Relaxed point defects in Bi3ScS6 (R-3)

Each is one defect in a periodic cell, named by the atoms that it adds and removes. Nearby atoms may have rearranged, and its site needn't be the most stable one. Unless it was free, the lattice is the bulk crystal's, which may come from another functional.

Nb in place of one Bi atom (Bi17NbS36Sc6, charge -4, atomic moments summing to 1.6 μB), loosely relaxed in HSE06:
60
Lattice="5.8703 -10.1676 0 -5.8703 -10.1676 0 0 0 -13.0884" pbc="T T T"
Sc 0.115 -20.119 -12.97
S 1.891 -14.102 -12.416
S -0.9 -11.738 -12.337
S -1.277 -15.648 -12.051
S 3.922 -9.182 -11.677
Bi 3.45 -12.154 -11.644
Bi 1.174 -10.128 -11.487
S 0.885 -1.721 -11.508
S -4.617 -8.392 -11.291
Bi -2.646 -6.39 -11.243
Bi 1.898 -4.591 -11.179
Sc -0.088 -13.723 -10.838
Nb -0.916 -17.526 -10.402
Bi -3.042 -10.677 -10.441
S -1.113 -8.263 -10.388
S -0.63 -4.756 -10.319
S 2.415 -6.786 -9.904
S 1.365 -12.078 -9.56
S 0.732 -15.692 -9.487
S -2.195 -13.189 -9.503
Sc 0.112 -6.68 -8.819
S -0.772 -18.266 -7.99
S 4.534 -11.926 -7.94
S -3.772 -10.518 -7.88
S 0.787 -8.711 -7.357
S -1.963 -6.389 -7.196
S 1.242 -5.089 -7.119
Bi 2.139 -11.441 -7.013
Bi 0.902 -16.22 -6.916
Bi -2.84 -12.91 -6.885
Sc 5.738 -10.195 -6.565
Bi 2.868 -7.516 -6.281
Bi -1.824 -8.857 -6.2
Bi -0.845 -3.971 -6.122
S -1.303 -15.163 -5.907
S 1.988 -13.821 -5.917
S -0.793 -11.616 -5.882
S -4.445 -8.496 -5.302
S 3.662 -9.795 -5.195
S 0.79 -1.97 -5.077
Sc -0.077 -13.548 -4.351
S -1.158 -8.545 -3.694
S 2.087 -7.047 -3.616
S -0.777 -4.675 -3.49
S 0.863 -15.528 -3.002
S 1.264 -11.996 -2.837
Bi -3.873 -7.953 -2.767
S -2.104 -13.353 -2.707
Bi 1.034 -2.7 -2.426
Sc -0.076 -6.746 -2.198
Bi 2.753 -9.022 -2.001
Bi 2.729 -14.162 -1.893
Bi -1.032 -11.035 -1.855
S -0.363 -18.426 -1.758
S -3.812 -10.426 -1.558
Bi -2.178 -16.336 -1.464
S 4.545 -11.771 -1.022
S 0.443 -8.8 -0.77
S -2.205 -6.485 -0.826
S 1.25 -5.068 -0.76
